Relaxed crystal structures

Cs5AgO2Te (P4/mmm), relaxed in r2SCAN:
{"group": "P4/mmm", "cell": {"a": 5.969, "c": 9.908}, "sites": [["Cs", "1a", 0, 0, 0], ["Cs", "4i", 0, 0.5, 0.2653], ["Ag", "1b", 0, 0, 0.5], ["O", "2g", 0, 0, 0.2968], ["Te", "1c", 0.5, 0.5, 0]]}

Ag3ZrTe4 (P-43m), relaxed in r2SCAN:
{"group": "P-43m", "cell": {"a": 6.44}, "sites": [["Ag", "3c", 0, 0.5, 0.5], ["Zr", "1b", 0.5, 0.5, 0.5], ["Te", "4e", 0.2495, 0.2495, 0.2495]]}

AgSn2Te3 (Immm), relaxed in r2SCAN:
{"group": "Immm", "cell": {"a": 4.356, "b": 6.16, "c": 13.055}, "sites": [["Ag", "2a", 0, 0, 0], ["Sn", "4i", 0, 0, 0.3294], ["Te", "2d", 0.5, 0, 0.5], ["Te", "4j", 0.5, 0, 0.1609]]}

AgSn2Te3 (P-3m1), relaxed in r2SCAN:
{"group": "P-3m1", "cell": {"a": 4.348, "c": 10.695}, "sites": [["Ag", "1a", 0, 0, 0], ["Sn", "2d", "1/3", "2/3", 0.6785], ["Te", "2d", "1/3", "2/3", 0.1541], ["Te", "1b", 0, 0, 0.5]]}

AgGa2Te3I (P1), relaxed in r2SCAN:
{"group": "P1", "cell": {"a": 6.314, "b": 6.296, "c": 7.331, "alpha": 64.67, "beta": 64.84, "gamma": 89.71}, "sites": [["Ag", "1a", 0, 0, 0], ["Ga", "1a", 0.5424, 0.5491, 0.0088], ["Ga", "1a", 0.725, 0.2861, 0.549], ["I", "1a", 0.1351, 0.1818, 0.2748], ["Te", "1a", 0.5921, 0.6422, 0.3024], ["Te", "1a", 0.4089, 0.8917, 0.7468], ["Te", "1a", 0.8987, 0.4276, 0.7536]]}

Ag3ZrTe4 (Pm), relaxed in r2SCAN:
{"group": "Pm", "cell": {"a": 7.585, "b": 4.122, "c": 7.431, "beta": 97.83}, "sites": [["Zr", "1a", 0, 0, 0], ["Te", "1a", 0.2944, 0, 0.3085], ["Te", "1b", 0.8592, 0.5, 0.229], ["Te", "1a", 0.6767, 0, 0.7631], ["Te", "1b", 0.2263, 0.5, 0.8711], ["Ag", "1a", 0.1422, 0, 0.615], ["Ag", "1b", 0.8798, 0.5, 0.6306], ["Ag", "1a", 0.6599, 0, 0.3774]]}
